Relaxed structures from a DFT study of the 180° domain wall on (010) in polar orthorhombic (Pca21) Hf0.986Si0.014O2

They can include metastable forms and reference structures, such as a clean host or a free molecule. Learned potentials proposed many of the starting structures, and made any amorphous part.

The alloy with the wall at one place (Hf71O144Si), relaxed in r2SCAN+rVV10:
216
Lattice="5.0427 5.2285 0 -5.0427 5.2285 0 0.3126 -0.0089 45.2545" pbc="T T T"
O -1.227 4.075 -0.002
O 3.816 4.075 -0.002
Hf 0.102 2.522 1.204
Hf -2.417 5.317 1.204
Hf 2.626 5.317 1.204
Hf 0.102 7.751 1.204
O 1.828 1.889 2.229
O -0.694 5.954 2.23
O 4.348 5.954 2.23
O 1.828 7.117 2.229
O -0.76 3.372 2.823
O -3.282 4.472 2.823
O 1.761 4.472 2.823
O -0.76 8.6 2.823
Hf -2.491 2.765 3.872
Hf 2.552 2.765 3.872
Hf 0.031 5.079 3.873
Hf 0.031 10.307 3.873
O -1.216 1.416 4.866
O -3.737 6.43 4.866
O 1.305 6.43 4.866
O -1.216 6.644 4.866
O 1.309 3.823 5.237
O -1.213 4.022 5.237
O 3.83 4.022 5.237
O 1.309 9.051 5.237
Hf 0.045 2.455 6.222
Hf -2.476 5.392 6.221
Hf 2.567 5.392 6.221
Hf 0.045 7.683 6.222
O 1.859 1.919 7.216
O -0.663 5.929 7.217
O 4.38 5.929 7.216
O 1.859 7.147 7.216
O -0.659 3.314 7.916
O -3.18 4.534 7.916
O 1.863 4.535 7.916
O -0.659 8.542 7.917
Hf -2.472 2.78 8.901
Hf 2.571 2.779 8.902
Hf 0.05 5.071 8.902
Hf 0.049 10.298 8.902
O -1.211 1.411 9.895
O -3.732 6.44 9.895
O 1.31 6.44 9.896
O -1.211 6.64 9.897
O 1.315 3.817 10.266
O -1.207 4.035 10.266
O 3.836 4.034 10.267
O 1.314 9.045 10.266
Hf 0.036 2.468 11.25
Hf -2.485 5.384 11.25
Hf 2.559 5.384 11.25
Hf 0.037 7.698 11.252
O 1.761 1.857 12.312
O -0.763 5.998 12.317
O 4.283 5.995 12.312
O 1.762 7.085 12.314
O -0.679 3.346 12.899
O -3.204 4.506 12.899
O 1.842 4.505 12.9
O -0.679 8.575 12.905
Hf -2.402 2.715 13.919
Hf 2.641 2.709 13.917
Hf 0.124 5.145 13.916
Hf 0.12 10.375 13.918
O -1.225 1.474 15.142
O 1.312 3.689 15.14
O -1.214 4.175 15.131
O 3.828 4.17 15.143
O -3.745 6.386 15.137
O 1.297 6.391 15.136
O 1.308 8.923 15.141
O -1.228 6.709 15.154
Hf 2.49 5.157 16.347
Hf -0.029 2.713 16.352
Hf -2.549 5.153 16.353
Hf -0.033 7.951 16.35
O -1.756 3.35 17.36
O 3.31 3.376 17.409
O 0.761 4.52 17.361
O 0.774 9.745 17.386
O 0.842 1.862 17.965
O -1.674 6.01 17.964
O 3.353 5.994 17.969
O 0.839 7.101 17.962
Hf 0.029 0.149 19.033
Hf 0.063 5.406 19.008
Hf -2.472 7.696 19.023
Hf 2.56 7.717 19.011
O 1.295 3.837 19.966
O -1.239 4.068 19.971
O 1.288 9.05 20.018
O 3.803 4.041 20.12
O 1.295 1.218 20.362
O -1.232 1.444 20.354
O 1.301 6.46 20.384
O -1.226 6.653 20.404
Hf 0.022 2.828 21.281
Hf -2.473 5.1 21.379
Hf 2.54 5.089 21.429
Hf 0.045 7.995 21.405
O -1.749 3.377 22.316
O 0.672 4.602 22.271
O 0.752 9.772 22.305
O 3.12 3.262 22.529
O 0.799 1.979 22.978
O 3.427 5.924 23.02
O 0.886 7.172 23.032
O -1.872 6.112 23.146
Si 2.271 2.346 23.704
Hf 2.81 7.656 24.039
Hf 0.244 0.117 24.059
Hf 0.199 5.48 24.058
O 1.678 3.684 24.757
O -3.456 3.837 24.947
O -0.93 3.955 24.908
O -0.875 9.29 25.08
O -3.381 6.529 25.162
O 1.606 6.41 25.317
O -0.922 1.389 25.372
O -0.874 6.477 25.539
Hf 0.376 2.765 26.271
Hf -2.181 5.048 26.31
Hf 2.86 5.018 26.308
Hf 0.271 7.993 26.298
O 1.005 4.521 27.204
O -1.476 3.292 27.269
O -4.017 4.552 27.278
O -1.519 8.504 27.328
O 1.037 1.899 27.971
O 3.538 5.891 28.001
O 1.011 7.137 28.005
O -1.537 5.86 28.072
Hf 0.335 0.147 28.981
Hf 0.329 5.376 28.965
Hf -2.185 7.635 29.008
Hf 2.854 7.658 28.963
O -3.445 3.821 29.945
O 1.588 3.823 29.926
O -0.922 3.976 29.95
O -0.922 9.21 29.956
O -0.932 1.374 30.342
O 1.593 6.431 30.345
O -3.457 6.436 30.36
O -0.915 6.585 30.372
Hf 0.331 2.765 31.31
Hf -2.183 5.034 31.311
Hf 2.855 5.042 31.307
Hf 0.341 7.992 31.313
O -1.499 3.28 32.297
O -4.017 4.519 32.297
O 1.023 4.521 32.29
O -1.502 8.507 32.292
O 1.017 1.91 33.023
O -1.504 5.89 33.025
O 3.544 5.894 33.016
O 1.022 7.134 33.022
Hf 0.335 0.15 33.995
Hf 0.333 5.377 33.995
Hf -2.188 7.652 33.993
Hf 2.856 7.651 33.998
O -3.447 3.818 34.965
O 1.595 3.819 34.964
O -0.926 3.982 34.965
O -0.926 9.212 34.963
O -0.929 1.37 35.369
O -3.451 6.432 35.37
O 1.592 6.431 35.369
O -0.928 6.599 35.369
Hf 0.337 2.762 36.329
Hf -2.185 5.041 36.329
Hf 2.858 5.04 36.329
Hf 0.336 7.991 36.329
O -1.488 3.288 37.32
O -4.01 4.516 37.32
O 1.033 4.515 37.32
O -1.488 8.516 37.319
O 1.024 1.906 38.034
O -1.498 5.899 38.034
O 3.545 5.899 38.034
O 1.024 7.134 38.033
Hf 0.327 0.146 39.011
Hf 0.327 5.374 39.011
Hf -2.195 7.66 39.012
Hf 2.848 7.66 39.012
O 1.59 3.807 40.003
O -0.932 4 40.003
O 4.111 4 40.003
O 1.59 9.035 40.003
O -0.936 1.396 40.377
O -3.457 6.411 40.377
O 1.585 6.411 40.377
O -0.936 6.624 40.377
Hf 0.343 2.748 41.358
Hf -2.178 5.06 41.359
Hf 2.865 5.06 41.359
Hf 0.343 7.977 41.358
O -1.383 3.358 42.42
O -3.905 4.45 42.42
O 1.138 4.45 42.421
O -1.383 8.587 42.42
O 1.059 1.872 43.01
O -1.463 5.937 43.011
O 3.58 5.937 43.011
O 1.059 7.1 43.01
Hf 0.263 0.076 44.027
Hf 0.263 5.304 44.027
Hf -2.261 7.737 44.026
Hf 2.782 7.737 44.026
O -0.924 1.535 45.246
O 1.606 3.751 45.248
O -3.446 6.282 45.248
O 1.596 6.282 45.248
O -0.924 6.763 45.246
O 1.606 8.979 45.248

The alloy with the wall at one place (Hf71O144Si), relaxed in r2SCAN+rVV10:
216
Lattice="5.0427 5.2285 0 -5.0427 5.2285 0 0.3126 -0.0089 45.2545" pbc="T T T"
O -1.223 4.065 0.029
O 3.82 4.065 0.029
O -3.76 6.274 0.007
O 1.283 6.274 0.007
Hf 0.107 2.529 1.199
Hf -2.388 5.334 1.212
Hf 2.655 5.334 1.212
Hf 0.107 7.757 1.199
O -0.673 0.755 2.236
O 1.858 1.927 2.221
O -0.673 5.984 2.236
O 1.858 7.155 2.221
O -0.716 3.404 2.825
O -3.245 4.501 2.826
O 1.798 4.501 2.826
O -0.716 8.633 2.825
Hf -2.444 2.795 3.868
Hf 2.598 2.795 3.868
Hf 0.079 5.112 3.879
Hf 0.079 10.341 3.879
O -1.156 1.455 4.863
O -3.679 6.467 4.862
O 1.364 6.467 4.862
O -1.156 6.683 4.863
O -3.675 3.866 5.237
O 1.368 3.866 5.237
O -1.156 4.056 5.239
O 3.887 4.056 5.239
Hf 0.115 2.494 6.222
Hf -2.405 5.441 6.218
Hf 2.638 5.441 6.218
Hf 0.115 7.723 6.222
O -0.573 0.738 7.206
O 1.951 1.977 7.205
O -0.573 5.967 7.206
O 1.951 7.205 7.205
O -0.56 3.364 7.92
O -3.085 4.588 7.919
O 1.957 4.588 7.919
O -0.56 8.592 7.92
Hf -2.378 2.84 8.899
Hf 2.664 2.84 8.899
Hf 0.145 5.122 8.904
Hf 0.145 10.35 8.904
O -1.103 1.457 9.869
O -3.626 6.515 9.87
O 1.416 6.514 9.87
O -1.103 6.686 9.87
O -3.623 3.906 10.274
O 1.42 3.906 10.274
O -1.103 4.068 10.274
O 3.939 4.068 10.273
Hf 0.166 2.514 11.237
Hf -2.354 5.471 11.233
Hf 2.689 5.471 11.232
Hf 0.166 7.743 11.237
O -0.514 0.76 12.219
O 2.01 2.004 12.22
O -0.513 5.989 12.22
O 2.012 7.234 12.217
O -0.494 3.384 12.942
O -3.018 4.619 12.942
O 2.023 4.618 12.941
O -0.493 8.613 12.942
Hf -2.318 2.866 13.915
Hf 2.725 2.867 13.917
Hf -4.837 5.148 13.921
Hf 0.206 5.145 13.92
O -1.043 1.483 14.887
O -3.566 6.541 14.893
O 1.476 6.539 14.884
O -1.045 6.711 14.888
O -3.562 3.932 15.291
O 1.48 3.927 15.293
O -1.044 4.095 15.29
O 3.998 4.097 15.287
Hf 0.219 2.541 16.255
Hf -2.294 5.492 16.25
Hf 2.746 5.498 16.252
Hf 0.228 7.769 16.252
O -0.469 0.794 17.25
O -0.465 6.023 17.241
O 2.064 7.259 17.236
O 2.041 2.009 17.264
O 2.067 4.638 17.948
O -0.441 8.657 17.939
O -0.435 3.415 17.955
O -2.954 4.644 17.963
Hf -2.248 2.878 18.944
Hf 2.796 2.9 18.917
Hf -4.752 5.185 18.936
Hf 0.257 5.178 18.938
O -0.96 1.53 19.935
O 1.554 6.536 19.91
O -0.983 6.765 19.889
O -3.482 6.543 20.013
O -3.506 3.91 20.297
O 1.551 3.927 20.31
O -0.994 4.139 20.291
O 4.061 4.159 20.254
Hf 0.317 2.568 21.297
Hf -2.231 5.501 21.335
Hf 2.801 5.479 21.278
Hf 0.241 7.799 21.256
O -0.424 6.018 22.194
O -0.499 0.879 22.316
O 1.943 7.146 22.341
O 2.099 2.067 22.537
O -0.669 8.655 22.839
O -0.53 3.468 22.859
O -3.063 4.599 22.905
O 2.134 4.583 22.98
Si 2.92 3.021 23.779
Hf -2.185 2.806 23.866
Hf -4.788 5.173 23.949
Hf 0.268 5.164 23.872
O -1.265 6.965 24.699
O 1.56 3.442 24.941
O -1.173 1.482 25.034
O 3.906 4.158 25.054
O 1.387 8.776 25.066
O -1.046 4.226 25.152
O 1.225 6.218 25.31
O -3.798 6.151 25.418
Hf -0.019 7.783 26.233
Hf 0.177 2.574 26.263
Hf 2.559 5.001 26.339
Hf -2.537 4.912 26.419
O -1.645 3.154 27.305
O 0.881 4.299 27.311
O -1.706 8.418 27.29
O 0.829 9.479 27.396
O 3.455 5.813 27.938
O -1.54 5.872 27.862
O 0.921 6.926 27.909
O 0.922 1.704 27.964
Hf 2.663 7.546 28.95
Hf 5.195 5.25 29.002
Hf 0.176 5.252 28.956
Hf -2.367 7.558 28.97
O -1.11 3.895 29.938
O 1.419 3.691 29.953
O 3.93 3.882 29.957
O 1.421 8.909 29.977
O 1.412 6.298 30.333
O -1.102 6.493 30.308
O 3.932 6.502 30.336
O -3.619 6.308 30.35
Hf 0.164 2.651 31.311
Hf -2.348 4.931 31.318
Hf 2.686 4.94 31.324
Hf 0.164 7.869 31.316
O -1.64 3.185 32.301
O 0.872 4.411 32.299
O -1.647 8.41 32.298
O 0.872 9.636 32.303
O 0.891 1.809 33.013
O -1.623 5.802 33.009
O 3.412 5.796 33.017
O 0.901 7.032 33.011
Hf 0.21 0.056 33.996
Hf 0.21 5.284 33.998
Hf -2.316 7.557 34
Hf 2.731 7.558 34.002
O 1.479 3.73 34.966
O -1.044 3.896 34.965
O 3.998 3.894 34.964
O 1.48 8.957 34.967
O -3.566 6.34 35.367
O 1.477 6.341 35.368
O -1.043 6.514 35.365
O 4 6.515 35.368
Hf 0.23 2.677 36.331
Hf -2.29 4.96 36.336
Hf 2.754 4.96 36.336
Hf 0.229 7.905 36.331
O -1.581 3.213 37.321
O 0.936 4.435 37.319
O -1.582 8.441 37.32
O 0.936 9.663 37.319
O 0.948 1.833 38.031
O -1.576 5.823 38.032
O 3.466 5.823 38.033
O 0.947 7.062 38.032
Hf 0.259 0.077 39.013
Hf 0.259 5.306 39.013
Hf -2.265 7.587 39.017
Hf 2.778 7.587 39.017
O 1.531 3.743 40
O -0.993 3.934 40.002
O 4.049 3.934 40.002
O 1.531 8.972 40
O -0.992 1.333 40.376
O -3.515 6.344 40.375
O 1.528 6.344 40.375
O -0.992 6.562 40.376
Hf 0.295 2.688 41.356
Hf -2.225 5.005 41.368
Hf 2.818 5.005 41.368
Hf 0.295 7.916 41.356
O -1.422 3.3 42.414
O -3.951 4.394 42.415
O 1.092 4.394 42.415
O -1.422 8.529 42.414
O 1.045 1.816 43.001
O -1.486 5.873 43.017
O 3.557 5.873 43.017
O 1.045 7.044 43.002
Hf 0.264 0.043 44.036
Hf 0.264 5.271 44.036
Hf -2.285 7.694 44.022
Hf 2.758 7.694 44.022
O -0.914 1.527 45.231
O 1.6 3.736 45.212
O -0.914 6.755 45.231
O 1.6 8.964 45.212
